Relaxed structures from a DFT study of Ni on W's site in free-standing monolayer 2H-WSe2

They can include metastable forms and reference structures, such as a clean host or a free molecule. Learned potentials proposed many of the starting structures, and made any amorphous part.

A slab (NiSe72W35, charge +1, net moment 1 μB), relaxed in r2SCAN+rVV10:
108
Lattice="19.7951 0 0 -9.8975 17.143 0 0 0 19" pbc="T T F"
Se 4.928 10.446 7.741
Se 8.238 10.441 7.724
Se 11.556 10.446 7.726
Se -4.94 10.458 7.744
Se -6.562 13.297 7.69
Se -3.291 13.331 7.745
Se -0.008 13.332 7.749
Se 3.27 13.318 7.739
Se 6.534 13.266 7.684
Se 9.896 13.293 7.679
Se 8.135 16.104 7.661
Se -8.201 16.164 7.695
Se -4.928 16.194 7.719
Se 4.897 16.171 7.713
Se 6.592 1.92 7.779
Se 9.904 1.91 7.766
Se 13.224 1.916 7.78
Se 16.578 1.923 7.84
Se 3.267 1.956 7.818
Se -1.621 4.744 7.848
Se 1.636 4.755 7.843
Se 4.943 4.766 7.792
Se 8.249 4.756 7.772
Se 11.559 4.753 7.774
Se 14.868 4.751 7.791
Se -3.289 7.608 7.781
Se 0 7.607 7.799
Se 3.29 7.61 7.778
Se 6.594 7.6 7.76
Se 9.901 7.598 7.752
Se 13.207 7.598 7.759
Se -1.648 10.468 7.759
Se 1.637 10.464 7.76
Se -1.649 16.201 7.758
Se 1.641 16.198 7.759
Se 0.018 1.736 8.094
Ni 9.834 16.579 9.163
W -8.21 14.249 9.33
W 8.181 14.219 9.322
W 3.368 0.026 9.4
W 9.895 0.006 9.429
W 11.555 2.848 9.439
W 8.257 2.855 9.439
W 6.604 5.713 9.443
W 9.903 5.708 9.432
W 13.207 5.708 9.442
W -1.651 8.584 9.446
W 1.651 8.581 9.447
W 4.95 8.567 9.428
W 8.25 8.561 9.412
W 11.551 8.56 9.412
W 14.841 8.571 9.427
W -3.303 11.428 9.413
W -0.006 11.434 9.424
W 3.293 11.42 9.413
W 6.589 11.405 9.39
W 9.894 11.411 9.371
W 13.194 11.425 9.391
W -4.962 14.286 9.391
W -1.65 14.29 9.416
W 1.639 14.284 9.416
W 4.939 14.266 9.387
W -3.307 17.141 9.425
W 3.305 17.137 9.424
W 6.523 17.104 9.388
W 4.952 2.868 9.465
W 14.87 2.854 9.467
W -3.303 5.724 9.469
W 0.002 5.739 9.508
W 3.31 5.735 9.47
W -1.606 2.925 9.608
W 1.677 2.922 9.584
Se 8.293 16.194 10.891
Se -8.366 16.268 10.864
Se 9.891 13.345 10.995
Se 16.507 1.849 11.137
Se 6.614 1.895 11.106
Se 9.904 1.9 11.105
Se 13.202 1.89 11.106
Se 4.968 4.776 11.128
Se 8.259 4.761 11.105
Se 11.55 4.757 11.102
Se 14.842 4.762 11.128
Se -3.312 7.649 11.112
Se 6.61 7.627 11.095
Se 9.901 7.621 11.085
Se 13.191 7.624 11.095
Se 0 7.67 11.134
Se 3.312 7.65 11.117
Se -4.963 10.488 11.077
Se -1.659 10.498 11.096
Se 1.649 10.495 11.095
Se 4.952 10.479 11.079
Se 8.254 10.478 11.058
Se 11.538 10.481 11.057
Se -6.617 13.34 11.053
Se -3.314 13.339 11.068
Se -0.007 13.339 11.088
Se 3.296 13.327 11.07
Se 6.591 13.313 11.051
Se 4.934 16.144 11.084
Se -4.955 16.166 11.088
Se -1.655 16.188 11.089
Se 1.648 16.185 11.087
Se 3.331 1.885 11.151
Se -1.673 4.863 11.197
Se 1.683 4.854 11.193
Se 0.015 2.133 11.339

A slab (NiSe72W35, charge +1, net moment 3 μB), relaxed in r2SCAN+rVV10:
108
Lattice="19.7951 0 0 -9.8975 17.143 0 0 0 19" pbc="T T F"
Se 6.594 1.905 7.846
Se 9.892 1.906 7.836
Se 13.185 1.909 7.834
Se 16.483 1.922 7.828
Se -1.646 4.796 7.822
Se 1.649 4.785 7.832
Se 4.947 4.757 7.846
Se 8.245 4.76 7.842
Se 11.543 4.763 7.837
Se 14.841 4.773 7.838
Se -3.301 7.625 7.84
Se 0.002 7.627 7.846
Se 3.301 7.62 7.843
Se 6.597 7.612 7.836
Se 9.897 7.614 7.837
Se 13.196 7.618 7.836
Se -4.944 10.471 7.84
Se -1.647 10.477 7.839
Se 1.65 10.477 7.836
Se 4.948 10.47 7.834
Se 8.246 10.463 7.834
Se 11.555 10.465 7.838
Se -6.566 13.319 7.822
Se -3.291 13.33 7.846
Se 0.001 13.332 7.836
Se 3.295 13.331 7.836
Se 6.578 13.317 7.798
Se 9.907 13.313 7.828
Se -4.928 16.178 7.832
Se -1.647 16.191 7.843
Se 1.644 16.192 7.834
Se 4.925 16.18 7.798
Se -0.016 1.887 7.944
Se 3.284 1.895 7.869
Se -8.271 16.184 7.945
Se 8.257 16.195 7.884
W 9.899 0.005 9.505
W 16.419 0.012 9.475
W 1.65 2.928 9.527
W 4.949 2.857 9.517
W 8.247 2.854 9.508
W 11.539 2.857 9.502
W 14.835 2.864 9.499
W 18.082 2.936 9.513
W -3.298 5.721 9.507
W 0.003 5.72 9.513
W 3.299 5.716 9.512
W 6.596 5.714 9.508
W 9.896 5.713 9.505
W 13.193 5.717 9.504
W -1.652 8.577 9.508
W 1.654 8.579 9.507
W 4.954 8.57 9.504
W 8.245 8.564 9.502
W 11.548 8.565 9.504
W 14.843 8.569 9.506
W -6.591 11.426 9.507
W -3.295 11.423 9.508
W 0.004 11.43 9.505
W 3.301 11.425 9.5
W 6.597 11.431 9.496
W 9.898 11.414 9.499
W 8.221 14.212 9.475
W 11.585 14.19 9.513
W -4.942 14.284 9.513
W -1.64 14.285 9.507
W 1.647 14.289 9.5
W 4.961 14.292 9.489
W -6.536 17.107 9.527
W -3.297 17.141 9.512
W 3.301 17.139 9.496
Ni 0.396 0.228 9.566
Se 8.343 16.244 10.994
Se -0.013 1.93 11.129
Se -8.232 16.165 11.128
Se 3.294 1.901 11.18
Se 6.602 1.905 11.178
Se 9.897 1.905 11.174
Se 13.188 1.904 11.164
Se 16.478 1.901 11.163
Se -1.653 4.8 11.201
Se 1.652 4.801 11.202
Se 4.951 4.764 11.178
Se 8.248 4.762 11.172
Se 11.544 4.761 11.17
Se 14.839 4.767 11.169
Se -3.303 7.625 11.173
Se 0.001 7.633 11.173
Se 3.304 7.627 11.173
Se 6.599 7.618 11.174
Se 9.896 7.616 11.17
Se 13.194 7.617 11.173
Se -4.945 10.469 11.174
Se -1.644 10.479 11.174
Se 1.654 10.482 11.173
Se 4.953 10.478 11.166
Se 8.243 10.469 11.164
Se 11.548 10.467 11.169
Se -6.567 13.31 11.201
Se -3.286 13.327 11.173
Se 0.008 13.334 11.173
Se 3.305 13.336 11.156
Se 6.59 13.335 11.175
Se 9.885 13.319 11.163
Se -4.913 16.173 11.202
Se -1.639 16.19 11.173
Se 1.654 16.192 11.166
Se 4.947 16.182 11.175

A slab (NiSe72W35, charge +1, net moment 3 μB), relaxed in r2SCAN+rVV10:
108
Lattice="19.7951 0 0 -9.8975 17.143 0 0 0 19" pbc="T T F"
Se 6.588 1.905 7.835
Se 9.898 1.905 7.831
Se 13.207 1.905 7.834
Se 16.53 1.894 7.85
Se -1.654 4.819 7.825
Se 1.656 4.819 7.825
Se 4.946 4.759 7.834
Se 8.246 4.756 7.836
Se 11.549 4.756 7.835
Se 14.85 4.759 7.833
Se -3.303 7.635 7.834
Se 0 7.648 7.832
Se 3.304 7.635 7.834
Se 6.598 7.611 7.833
Se 9.898 7.608 7.834
Se 13.197 7.612 7.832
Se -4.948 10.474 7.833
Se -1.65 10.488 7.833
Se 1.651 10.488 7.833
Se 4.949 10.473 7.832
Se 8.245 10.458 7.834
Se 11.551 10.459 7.834
Se -6.585 13.315 7.82
Se -3.298 13.334 7.836
Se 0 13.34 7.832
Se 3.298 13.334 7.836
Se 6.585 13.314 7.819
Se 9.898 13.301 7.828
Se -4.944 16.18 7.825
Se -1.651 16.194 7.836
Se 1.651 16.194 7.835
Se 4.944 16.179 7.824
Se 3.267 1.894 7.851
Se 0.001 1.992 7.854
Se -8.282 16.177 7.888
Se 8.282 16.175 7.886
W 6.59 0.001 9.5
W 9.898 0.006 9.5
W 13.206 0.001 9.499
Ni -0.001 0.181 9.51
W -1.638 2.94 9.503
W 1.639 2.94 9.504
W 4.935 2.855 9.501
W 8.246 2.851 9.5
W 11.55 2.851 9.5
W 14.861 2.854 9.5
W -3.306 5.732 9.501
W 3.307 5.732 9.501
W 6.594 5.709 9.501
W 9.898 5.707 9.5
W 13.202 5.709 9.5
W 0.001 5.75 9.502
W -1.652 8.588 9.501
W 1.652 8.588 9.501
W 4.955 8.573 9.501
W 8.247 8.558 9.501
W 11.549 8.558 9.501
W 14.841 8.573 9.501
W -6.595 11.421 9.501
W -3.301 11.43 9.501
W 0 11.439 9.5
W 3.302 11.429 9.5
W 6.596 11.42 9.5
W 9.898 11.405 9.5
W 8.237 14.211 9.498
W 11.559 14.211 9.499
W -4.953 14.284 9.501
W -1.648 14.289 9.5
W 1.648 14.288 9.5
W 4.954 14.284 9.499
W -6.581 17.105 9.502
W 6.582 17.105 9.5
Se -8.287 16.183 11.105
Se 8.287 16.182 11.105
Se 3.268 1.894 11.154
Se 6.59 1.904 11.166
Se 9.898 1.905 11.168
Se 13.207 1.904 11.165
Se 16.528 1.893 11.153
Se 0.001 2.003 11.162
Se -1.655 4.821 11.179
Se 1.656 4.821 11.18
Se 4.946 4.759 11.169
Se 8.247 4.756 11.165
Se 11.549 4.756 11.165
Se 14.85 4.759 11.167
Se -3.303 7.635 11.168
Se 0 7.649 11.17
Se 3.304 7.635 11.168
Se 6.599 7.612 11.169
Se 9.898 7.608 11.168
Se 13.197 7.611 11.168
Se -4.948 10.474 11.169
Se -1.65 10.488 11.168
Se 1.651 10.488 11.168
Se 4.949 10.474 11.169
Se 8.245 10.459 11.167
Se 11.551 10.459 11.167
Se -6.586 13.317 11.181
Se -3.298 13.335 11.165
Se 0 13.34 11.169
Se 3.299 13.335 11.164
Se 6.586 13.316 11.18
Se 9.897 13.302 11.17
Se -4.942 16.18 11.177
Se -1.65 16.194 11.164
Se 1.652 16.194 11.164
Se 4.943 16.179 11.175

A slab (NiSe72W35, charge +1, net moment 1 μB), relaxed in r2SCAN+rVV10:
108
Lattice="19.7951 0 0 -9.8975 17.143 0 0 0 19" pbc="T T F"
Se 3.333 1.924 7.679
Se 6.632 1.914 7.724
Se -0.002 1.959 7.696
Se -1.664 4.779 7.72
Se 1.661 4.812 7.691
Se 4.969 4.785 7.727
Se -0.003 7.628 7.746
Se 3.309 7.636 7.745
Se -6.557 13.299 7.713
Se -3.272 13.316 7.74
Se -8.117 16.137 7.661
Se -4.859 16.169 7.684
Se -1.615 16.188 7.742
Se 9.915 1.911 7.761
Se 13.194 1.898 7.792
Se 16.466 1.852 7.819
Se 14.836 4.749 7.78
Se 8.263 4.776 7.752
Se 11.55 4.766 7.772
Se -3.309 7.615 7.759
Se 6.61 7.639 7.759
Se 9.898 7.634 7.774
Se 13.188 7.622 7.767
Se -4.951 10.465 7.76
Se -1.646 10.47 7.75
Se 1.655 10.482 7.76
Se 4.952 10.491 7.782
Se 8.245 10.502 7.791
Se 11.523 10.495 7.78
Se 0.016 13.329 7.761
Se 3.308 13.34 7.799
Se 6.598 13.368 7.848
Se 9.839 13.396 7.84
Se 1.661 16.188 7.778
Se 4.96 16.182 7.843
Se 8.383 16.291 8.093
Ni 0.518 0.227 9.163
W 1.661 2.908 9.331
W -6.509 17.119 9.322
W 6.622 0.004 9.391
W 9.899 0.004 9.429
W 4.965 2.863 9.371
W 8.254 2.865 9.412
W 11.544 2.864 9.443
W 18.087 2.905 9.401
W -3.295 5.709 9.426
W 0.006 5.703 9.393
W 3.303 5.714 9.392
W 6.605 5.724 9.412
W 9.899 5.723 9.432
W 13.193 5.724 9.439
W -1.654 8.569 9.417
W 1.651 8.569 9.415
W 4.951 8.568 9.428
W 8.247 8.584 9.442
W 11.55 8.584 9.439
W 14.841 8.567 9.429
W -6.597 11.437 9.424
W -3.293 11.421 9.416
W -0.003 11.421 9.425
W 3.288 11.422 9.447
W -8.178 14.241 9.387
W -4.927 14.288 9.388
W -1.641 14.286 9.414
W 1.64 14.283 9.447
W 13.172 -0.001 9.47
W 14.833 2.855 9.466
W 6.591 11.421 9.469
W 9.888 11.452 9.466
W 4.925 14.276 9.508
W 8.166 14.291 9.608
W 6.527 17.135 9.584
Se -0.009 1.763 10.865
Se -8.275 16.229 10.89
Se 3.291 1.894 10.995
Se 6.593 1.91 11.058
Se 9.884 1.911 11.096
Se 13.173 1.915 11.129
Se 1.652 4.743 11.054
Se -1.627 4.77 11.089
Se 4.948 4.752 11.057
Se 8.243 4.765 11.086
Se 11.541 4.773 11.105
Se 14.845 4.781 11.107
Se -3.296 7.617 11.09
Se 0.002 7.604 11.069
Se 3.295 7.602 11.078
Se 6.596 7.612 11.096
Se 9.899 7.625 11.102
Se 13.197 7.628 11.106
Se -4.944 10.478 11.087
Se -1.652 10.468 11.089
Se 1.634 10.458 11.097
Se 4.928 10.45 11.113
Se 8.249 10.473 11.128
Se 11.556 10.488 11.106
Se -6.552 13.344 11.084
Se -3.293 13.334 11.071
Se -0.017 13.324 11.096
Se 3.254 13.309 11.135
Se 9.94 13.371 11.137
Se -4.929 16.195 11.051
Se -1.654 16.193 11.079
Se 1.615 16.187 11.118
Se 16.495 1.943 11.151
Se 6.522 13.264 11.197
Se 4.851 16.175 11.193
Se 8.042 16.091 11.339

A slab (NiSe72W35, charge +1, net moment 1 μB), relaxed in r2SCAN+rVV10:
108
Lattice="19.7951 0 0 -9.8975 17.143 0 0 0 19" pbc="T T F"
Se 6.587 1.904 7.837
Se 9.898 1.905 7.833
Se 13.209 1.904 7.837
Se 0.001 2.002 7.848
Se -1.655 4.822 7.827
Se 1.656 4.823 7.827
Se 4.945 4.759 7.835
Se 8.246 4.755 7.837
Se 11.55 4.755 7.837
Se 14.851 4.759 7.834
Se -3.303 7.636 7.835
Se 3.303 7.636 7.835
Se 6.598 7.61 7.834
Se 9.898 7.606 7.835
Se 13.198 7.61 7.834
Se 0 7.651 7.833
Se -4.948 10.474 7.834
Se -1.65 10.489 7.834
Se 1.65 10.489 7.834
Se 4.949 10.473 7.834
Se 8.243 10.455 7.834
Se 11.552 10.455 7.835
Se -6.583 13.313 7.814
Se -3.299 13.336 7.838
Se 0 13.341 7.833
Se 3.299 13.335 7.838
Se 6.583 13.311 7.814
Se 9.897 13.296 7.83
Se -4.948 16.18 7.824
Se -1.652 16.195 7.837
Se 1.652 16.195 7.837
Se 4.948 16.18 7.824
Se 3.266 1.895 7.851
Se 16.531 1.894 7.851
Se -8.294 16.175 7.894
Se 8.293 16.174 7.892
W 6.587 -0.001 9.501
W 9.898 0.006 9.501
W 13.208 -0.001 9.501
Ni 0.001 0.23 9.511
W -1.634 2.94 9.505
W 1.635 2.941 9.504
W 4.933 2.856 9.502
W 8.245 2.85 9.502
W 11.55 2.85 9.501
W 14.863 2.855 9.502
W -3.307 5.734 9.503
W 3.308 5.734 9.503
W 6.594 5.708 9.502
W 9.898 5.705 9.502
W 13.202 5.708 9.502
W 0 5.754 9.504
W -1.652 8.589 9.503
W 1.652 8.589 9.503
W 4.955 8.573 9.502
W 8.246 8.555 9.502
W 11.55 8.556 9.502
W 14.841 8.573 9.502
W -6.596 11.422 9.501
W -3.302 11.43 9.502
W 0 11.44 9.502
W 3.302 11.43 9.502
W 6.596 11.42 9.501
W 9.898 11.4 9.5
W 8.229 14.198 9.498
W 11.566 14.199 9.498
W -4.958 14.285 9.5
W -1.648 14.29 9.501
W 1.648 14.29 9.501
W 4.959 14.284 9.5
W -6.585 17.107 9.501
W 6.585 17.106 9.501
Se -8.3 16.182 11.096
Se 8.298 16.18 11.099
Se 3.267 1.893 11.154
Se 6.588 1.904 11.166
Se 9.898 1.904 11.17
Se 13.208 1.904 11.166
Se 16.529 1.892 11.154
Se 0 2.013 11.171
Se -1.656 4.823 11.18
Se 1.657 4.824 11.18
Se 4.946 4.759 11.17
Se 8.246 4.755 11.167
Se 11.55 4.755 11.167
Se 14.85 4.759 11.17
Se -3.303 7.637 11.17
Se 3.304 7.637 11.17
Se 6.598 7.61 11.17
Se 9.898 7.606 11.168
Se 13.198 7.61 11.17
Se 0 7.652 11.172
Se -4.949 10.474 11.169
Se -1.65 10.49 11.17
Se 1.651 10.49 11.17
Se 4.949 10.474 11.169
Se 8.244 10.456 11.168
Se 11.552 10.456 11.168
Se -6.585 13.315 11.186
Se -3.3 13.336 11.164
Se 0 13.342 11.17
Se 3.3 13.336 11.164
Se 6.584 13.313 11.186
Se 9.897 13.298 11.168
Se -4.948 16.18 11.176
Se -1.652 16.195 11.165
Se 1.653 16.195 11.165
Se 4.948 16.18 11.176

A slab (NiSe72W35, charge +2), relaxed in HSE06:
108
Lattice="19.7233 0 0 -9.8616 17.0809 0 0 0 19" pbc="T T F"
Se 0 2.169 7.672
Se -1.674 4.866 7.808
Se 1.674 4.865 7.808
Se 3.281 1.855 7.877
Se 6.577 1.885 7.906
Se 9.862 1.892 7.907
Se 13.148 1.885 7.908
Se 16.443 1.853 7.879
Se 4.942 4.749 7.885
Se 8.222 4.739 7.911
Se 11.502 4.739 7.911
Se 14.781 4.748 7.886
Se -3.303 7.626 7.901
Se 3.303 7.626 7.9
Se 6.584 7.596 7.916
Se 9.862 7.589 7.926
Se 13.14 7.596 7.916
Se 0 7.651 7.881
Se -4.939 10.444 7.935
Se 4.939 10.444 7.935
Se -1.648 10.462 7.918
Se 1.648 10.463 7.917
Se -3.293 13.284 7.945
Se 0 13.292 7.926
Se 3.293 13.284 7.946
Se -4.923 16.093 7.923
Se -1.646 16.129 7.929
Se 1.647 16.129 7.93
Se 4.923 16.093 7.924
Se 8.225 10.435 7.954
Se 11.499 10.436 7.954
Se -6.578 13.272 7.961
Se 6.577 13.272 7.961
Se 9.861 13.285 8.012
Se -8.292 16.16 8.121
Se 8.29 16.158 8.12
W -1.63 2.96 9.413
W 1.632 2.959 9.414
W 4.919 2.848 9.546
W 14.805 2.848 9.547
W -3.293 5.708 9.542
W 0 5.722 9.504
W 3.293 5.708 9.541
W 9.862 0.009 9.584
W 8.218 2.837 9.573
W 11.506 2.837 9.573
W 6.57 5.69 9.568
W 9.862 5.685 9.579
W 13.154 5.69 9.569
W 4.939 8.538 9.583
W 8.218 8.525 9.598
W 11.506 8.525 9.598
W 14.784 8.538 9.584
W -1.647 8.557 9.566
W 1.647 8.557 9.565
W -3.288 11.382 9.599
W 0 11.395 9.588
W 3.288 11.382 9.599
W 6.571 11.37 9.619
W 9.862 11.363 9.638
W 13.152 11.371 9.62
W -4.934 14.227 9.621
W -1.638 14.234 9.597
W 1.639 14.234 9.597
W 4.933 14.226 9.622
W -6.501 17.046 9.62
W 6.502 17.045 9.622
W -3.303 17.079 9.589
W 3.303 17.079 9.59
W -8.171 14.175 9.679
W 8.171 14.174 9.68
Ni 9.859 16.548 9.829
Se 0.001 1.788 10.925
Se 3.216 1.927 11.17
Se 6.555 1.912 11.231
Se 9.862 1.903 11.245
Se 13.169 1.912 11.232
Se 16.51 1.926 11.17
Se 4.916 4.739 11.217
Se 8.212 4.736 11.235
Se 11.511 4.736 11.235
Se 14.807 4.739 11.218
Se -1.623 4.753 11.174
Se 1.624 4.753 11.174
Se -3.281 7.585 11.228
Se 0 7.587 11.209
Se 3.281 7.585 11.228
Se -1.64 16.142 11.249
Se 1.64 16.142 11.25
Se 6.569 7.57 11.25
Se 9.862 7.566 11.257
Se 13.155 7.57 11.251
Se -4.917 10.414 11.267
Se -1.637 10.432 11.251
Se 1.637 10.431 11.251
Se 4.917 10.413 11.267
Se 8.209 10.4 11.283
Se 11.515 10.401 11.283
Se -6.526 13.23 11.319
Se 6.526 13.229 11.319
Se 9.862 13.236 11.328
Se -3.27 13.275 11.267
Se 0 13.285 11.262
Se 3.269 13.275 11.268
Se -8.153 16.074 11.315
Se -4.89 16.12 11.3
Se 4.89 16.119 11.301
Se 8.151 16.071 11.318

A slab (NiSe72W35, charge +2, net moment 2 μB), relaxed in HSE06:
108
Lattice="19.7233 0 0 -9.8616 17.0809 0 0 0 19" pbc="T T F"
Se 9.858 1.9 7.843
Se 13.151 1.903 7.838
Se -1.632 4.798 7.844
Se 6.575 7.579 7.847
Se 9.866 7.579 7.847
Se 13.152 7.584 7.848
Se 1.635 10.438 7.846
Se 4.922 10.421 7.836
Se 8.215 10.41 7.838
Se 11.517 10.416 7.848
Se 6.531 13.235 7.781
Se 9.88 13.238 7.823
Se -6.559 13.28 7.841
Se -0.012 13.285 7.843
Se 3.268 13.272 7.835
Se 8.136 16.047 7.806
Se 1.629 16.134 7.841
Se 4.878 16.104 7.776
Se 3.274 1.899 7.896
Se 6.57 1.901 7.862
Se 16.472 1.9 7.851
Se 4.933 4.744 7.862
Se 8.219 4.74 7.854
Se 11.509 4.742 7.851
Se 14.799 4.745 7.851
Se 1.653 4.789 7.856
Se -3.29 7.598 7.86
Se 0 7.609 7.863
Se 3.29 7.599 7.855
Se -4.932 10.436 7.854
Se -1.649 10.443 7.853
Se -3.294 13.287 7.862
Se -4.932 16.129 7.853
Se -1.652 16.135 7.855
Se 0.004 1.919 7.975
Se -8.307 16.161 7.993
W 8.181 14.12 9.446
W 6.568 0.002 9.525
W 9.859 0.008 9.51
W 8.224 2.844 9.519
W 11.507 2.837 9.508
W 14.801 2.84 9.505
W 4.938 2.854 9.535
W -1.654 2.954 9.539
W -3.284 5.693 9.523
W 0.006 5.715 9.535
W 3.298 5.71 9.528
W 6.578 5.692 9.52
W 9.865 5.688 9.514
W 13.157 5.69 9.515
W 4.938 8.539 9.513
W 8.218 8.525 9.509
W 11.509 8.525 9.514
W 14.784 8.539 9.518
W -1.647 8.553 9.522
W 1.648 8.553 9.52
W -6.575 11.386 9.518
W -3.292 11.385 9.52
W -0.004 11.393 9.514
W 3.286 11.379 9.502
W 6.565 11.377 9.494
W 9.86 11.359 9.502
W 11.517 14.148 9.526
W -4.94 14.242 9.528
W -1.643 14.236 9.517
W 1.634 14.232 9.501
W 4.933 14.234 9.477
W 6.482 17.032 9.454
W 3.298 17.077 9.492
Ni 0.377 0.306 9.639
W 1.662 2.948 9.56
W -6.528 17.056 9.551
Se 8.326 16.175 10.91
Se 16.458 1.857 11.148
Se 3.298 1.907 11.203
Se 6.586 1.9 11.19
Se 9.869 1.896 11.181
Se 13.156 1.888 11.165
Se 0.017 2.004 11.195
Se 8.225 4.742 11.181
Se 11.509 4.736 11.174
Se 14.792 4.732 11.179
Se -1.646 4.807 11.222
Se 1.663 4.82 11.224
Se 4.943 4.756 11.193
Se -3.294 7.601 11.182
Se 0.002 7.623 11.189
Se 3.298 7.614 11.186
Se 6.579 7.59 11.181
Se 9.862 7.582 11.177
Se 13.148 7.583 11.184
Se -4.935 10.435 11.183
Se -1.645 10.449 11.185
Se 4.932 10.44 11.17
Se 8.209 10.423 11.164
Se 11.503 10.421 11.175
Se 1.645 10.452 11.178
Se -6.563 13.268 11.208
Se -3.284 13.284 11.181
Se 0.003 13.29 11.178
Se 3.29 13.285 11.152
Se 6.559 13.278 11.162
Se 9.835 13.255 11.16
Se -8.227 16.125 11.153
Se -4.903 16.12 11.215
Se -1.636 16.134 11.18
Se 1.649 16.133 11.161
Se 4.92 16.105 11.168

A slab (NiSe72W35, charge +2, net moment 2 μB), relaxed in HSE06:
108
Lattice="19.7233 0 0 -9.8616 17.0809 0 0 0 19" pbc="T T F"
Se 6.575 1.901 7.835
Se 9.862 1.902 7.832
Se 13.148 1.901 7.835
Se 4.933 4.744 7.836
Se 8.219 4.745 7.837
Se 11.505 4.745 7.837
Se 14.79 4.744 7.836
Se -1.649 4.789 7.821
Se 1.649 4.789 7.821
Se -3.292 7.598 7.837
Se 0 7.606 7.837
Se 3.292 7.598 7.837
Se 6.578 7.589 7.832
Se 9.862 7.59 7.836
Se 13.146 7.589 7.832
Se -4.927 10.43 7.836
Se -1.642 10.439 7.833
Se 1.642 10.439 7.833
Se 4.927 10.43 7.836
Se 8.22 10.436 7.834
Se 11.504 10.436 7.835
Se -6.537 13.257 7.819
Se -3.274 13.277 7.836
Se 0 13.283 7.833
Se 3.274 13.277 7.836
Se 6.537 13.257 7.818
Se 9.862 13.306 7.847
Se -4.889 16.114 7.819
Se -1.635 16.133 7.836
Se 1.635 16.133 7.836
Se 4.89 16.114 7.819
Se -0.001 1.937 7.878
Se 3.268 1.887 7.852
Se 16.455 1.888 7.851
Se -8.182 16.11 7.874
Se 8.181 16.111 7.87
W 6.581 0.001 9.499
W 9.862 0.009 9.499
W 13.142 0.001 9.499
Ni 19.719 0.001 9.504
W 4.929 2.846 9.5
W 8.22 2.845 9.5
W 11.504 2.845 9.5
W 14.794 2.845 9.5
W -1.644 2.927 9.502
W 1.644 2.927 9.502
W -3.292 5.699 9.501
W 0 5.707 9.501
W 3.292 5.698 9.501
W 6.574 5.695 9.5
W 9.862 5.694 9.5
W 13.15 5.696 9.5
W -1.646 8.547 9.5
W 1.646 8.547 9.5
W 4.938 8.536 9.5
W 8.216 8.54 9.499
W 11.507 8.54 9.5
W 14.785 8.536 9.5
W -6.572 11.381 9.499
W -3.282 11.381 9.5
W 0 11.387 9.5
W 3.283 11.381 9.499
W 6.572 11.381 9.499
W 9.861 11.389 9.498
W -8.149 14.193 9.497
W -4.919 14.227 9.499
W -1.636 14.233 9.499
W 1.636 14.233 9.499
W 4.919 14.227 9.499
W 8.149 14.194 9.497
W -6.504 17.041 9.501
W 6.505 17.041 9.499
Se 0 1.941 11.13
Se 9.861 13.307 11.148
Se -8.183 16.112 11.124
Se 8.184 16.112 11.123
Se 3.27 1.887 11.15
Se 6.576 1.9 11.164
Se 9.862 1.902 11.167
Se 13.148 1.9 11.164
Se 16.454 1.886 11.15
Se 4.934 4.744 11.165
Se 8.219 4.745 11.163
Se 11.504 4.745 11.163
Se 14.79 4.744 11.165
Se -1.649 4.79 11.182
Se 1.649 4.79 11.181
Se -3.292 7.599 11.164
Se 0 7.607 11.164
Se 3.292 7.598 11.164
Se 6.578 7.59 11.167
Se 9.862 7.59 11.162
Se 13.145 7.59 11.167
Se -4.927 10.431 11.163
Se -1.642 10.44 11.167
Se 1.642 10.44 11.167
Se 4.928 10.431 11.163
Se 8.22 10.437 11.164
Se 11.503 10.437 11.164
Se -6.539 13.258 11.179
Se -3.274 13.278 11.163
Se 0 13.283 11.166
Se 3.274 13.278 11.162
Se 6.539 13.259 11.178
Se -4.888 16.114 11.18
Se -1.635 16.133 11.163
Se 1.635 16.133 11.163
Se 4.889 16.114 11.179
